Relaxed structures: R-3m Bi(01-12) on Im-3m W(110)

2 cells of Bi(01-12) on 6 of W(110), with [2-1-10] along [1-10]; the film is strained by −1.1% and −1.2% in the plane and +0.7% along its normal. The learned potential PET-MAD placed the film on the substrate, for up to three pairs of terminations. DFT then relaxed up to 6 Å on each side of the interface, with the rest of the substrate held and the rest of the film rigid, and the same atoms of each slab alone.

The interface (Bi16W36), relaxed in r2SCAN+rVV10:
52
Lattice="-3.6475 2.5792 0 -5.4713 -7.7376 0 0 0 38.4" pbc="T T F"
W -7.294 -6.445 7.497
W -4.558 -6.445 7.497
W -5.47 -3.866 7.497
W -2.735 -3.866 7.497
W -3.647 -1.287 7.497
W -0.911 -1.287 7.497
W -5.47 -7.736 9.648
W -6.382 -5.157 9.648
W -3.646 -5.157 9.648
W -4.558 -2.578 9.648
W -1.822 -2.578 9.648
W -2.734 0.001 9.648
W -4.559 -6.448 11.876
W -5.471 -3.869 11.876
W -2.736 -3.869 11.876
W -3.648 -1.29 11.876
W -0.912 -1.29 11.876
W -1.824 1.29 11.876
W -6.379 -5.161 14.115
W -7.291 -2.583 14.114
W -4.56 -2.579 14.113
W -1.828 -2.576 14.115
W -2.741 0.002 14.114
W -0.001 0 14.113
W -8.192 -3.878 16.343
W -5.458 -3.882 16.343
W -2.736 -3.869 16.344
W -3.662 -1.278 16.344
W -0.93 -1.282 16.343
W -1.824 1.289 16.344
W -9.118 -5.158 18.548
W -7.284 -2.609 18.546
W -4.559 -2.577 18.549
W -2.767 0.001 18.546
W -6.356 -5.164 18.551
W -1.839 -2.556 18.553
Bi -1.49 -0.498 21.049
Bi -7.608 -4.637 21.06
Bi -4.527 -4.149 21.051
Bi -4.573 -0.982 21.064
Bi -5.955 -6.565 24.464
Bi -3.187 -2.723 24.453
Bi -6.19 -3.069 24.632
Bi -3.46 0.805 24.632
Bi -5.715 -6.264 27.664
Bi -2.98 -2.396 27.664
Bi -6.343 -3.28 27.767
Bi -3.607 0.588 27.767
Bi -5.867 -6.464 30.717
Bi -3.131 -2.595 30.717
Bi -6.126 -2.963 30.873
Bi -3.39 0.906 30.873

The strained slab of R-3m Bi(01-12) alone (Bi16), relaxed in r2SCAN+rVV10:
16
Lattice="-3.6475 2.5792 0 -5.4713 -7.7376 0 0 0 23.04" pbc="T T F"
Bi -5.718 -6.269 6.624
Bi -2.983 -2.4 6.624
Bi -6.376 -3.33 6.949
Bi -3.641 0.539 6.949
Bi -5.896 -6.521 9.696
Bi -3.16 -2.652 9.696
Bi -6.175 -3.046 9.995
Bi -3.439 0.822 9.995
Bi -5.733 -6.29 13.196
Bi -2.997 -2.421 13.196
Bi -6.361 -3.306 13.299
Bi -3.625 0.562 13.299
Bi -5.885 -6.49 16.25
Bi -3.149 -2.621 16.25
Bi -6.143 -2.989 16.405
Bi -3.408 0.88 16.405
